Relaxed surfaces of CsMgBi (P4/nmm)

Miller indices refer to the conventional cell with roughly a = 5.0 Å, c = 9.0 Å. A slab's termination, or an adsorbate's site, needn't be the most stable one. Unless it was free, the lattice is the bulk crystal's, which may come from another functional.

A (001) slab (4 Bi, 4 Cs and 4 Mg atoms), relaxed in r2SCAN+rVV10:
12
Lattice="4.9978 0 0 0 4.9978 0 0 0 31.8285" pbc="T T F"
Cs 1.249 1.249 8.212
Bi 3.748 3.748 9.752
Mg 3.748 1.249 11.41
Mg 1.249 3.748 11.41
Bi 1.249 1.249 13.066
Cs 3.748 3.748 14.618
Cs 1.249 1.249 17.21
Bi 3.748 3.748 18.763
Mg 3.748 1.249 20.418
Mg 1.249 3.748 20.418
Bi 1.249 1.249 22.076
Cs 3.748 3.748 23.617
